Relaxed structures: In0.25Ga0.75As0.3125Sb0.6875/Al0.5625Ga0.4375As0.125Sb0.875 on InAs(001)

Each layer is strained to the substrate's lattice, and an alloy is one quasirandom cell.

A superlattice of the two layers (Al15As9Ga26In7Sb39), relaxed in r2SCAN:
96
Lattice="8.6069 0 0 0 8.6069 0 0 0 36.4056" pbc="T T T"
Ga 0.071 4.313 0.608
Ga 4.253 4.304 0.646
In 8.548 8.597 0.736
Ga 4.345 0.008 0.759
Sb 6.477 4.302 2.066
As 6.359 0.003 2.161
Sb 2.15 4.295 2.244
Sb 2.226 0.012 2.331
In 6.461 6.536 3.741
In 6.45 2.073 3.754
Ga 2.171 2.171 3.833
Ga 2.158 6.437 3.775
Sb 0.088 2.118 5.425
Sb 4.233 2.131 5.442
Sb 0.11 6.485 5.391
Sb 4.208 6.474 5.36
Ga 0.052 4.314 6.887
Ga 4.277 4.343 6.85
Ga 0.165 8.59 6.993
Ga 4.174 8.561 6.961
Sb 6.439 4.399 8.311
Sb 6.456 8.502 8.331
Sb 2.195 4.306 8.433
As 2.188 8.583 8.464
Ga 2.261 2.05 9.849
In 6.333 2.155 9.908
Ga 2.178 6.531 9.903
Ga 6.433 6.442 9.952
As 0.015 6.405 11.219
Sb 0.106 2.208 11.325
As 4.285 6.479 11.304
As 4.181 2.115 11.402
Ga 4.235 4.326 12.645
Ga 0.065 4.436 12.701
Ga 4.3 8.572 12.735
In 8.549 8.485 12.823
Sb 6.439 4.326 14.093
As 6.307 8.581 14.161
Sb 2.166 4.353 14.298
Sb 2.238 8.567 14.391
In 6.43 2.063 15.732
Ga 2.165 2.178 15.812
In 6.392 6.54 15.788
Ga 2.192 6.435 15.901
Sb 0.073 2.12 17.391
Sb 4.219 2.132 17.436
Sb 0.063 6.489 17.415
Sb 4.221 6.473 17.519
Ga 0.006 4.298 18.873
Al 0.137 0.007 19.008
Al 4.156 0.021 19.046
Al 4.286 4.28 18.954
Sb 6.463 0.005 20.414
Sb 6.481 4.303 20.425
As 2.133 0.01 20.498
Sb 2.115 4.298 20.455
Ga 2.127 2.077 21.91
Al 2.124 6.551 21.907
Al 6.464 2.151 21.953
Al 6.476 6.461 21.963
Sb 4.279 2.146 23.442
Sb 4.288 6.461 23.447
Sb 0.01 2.137 23.477
Sb 0.01 6.461 23.524
Al 4.297 0.003 24.993
Ga 0.013 4.27 25.024
Ga 4.29 4.301 24.966
Al 8.604 0.023 25.051
Sb 6.43 0.028 26.548
Sb 2.176 4.288 26.531
Sb 6.43 4.277 26.532
Sb 2.169 0.021 26.551
Ga 2.154 6.451 28.018
Al 6.449 6.465 28.047
Ga 6.36 2.141 28.12
Ga 2.241 2.161 28.093
As 4.282 2.125 29.529
Sb 0.015 2.152 29.55
Sb 0.027 6.471 29.562
Sb 4.276 6.474 29.553
Al 4.286 4.183 30.903
Al 4.209 0.112 31.015
Ga 0.013 4.303 31.048
Al 0.116 0.017 31.123
As 2.193 0.041 32.496
Sb 6.437 0.022 32.507
Sb 2.195 4.286 32.515
Sb 6.409 4.29 32.479
Al 2.206 6.584 33.912
Ga 2.184 2.062 33.97
Al 6.444 2.169 34.043
Al 6.411 6.448 34.015
Sb 0.036 6.414 35.431
Sb 0.039 2.197 35.477
Sb 4.285 2.12 35.575
Sb 4.276 6.498 35.579
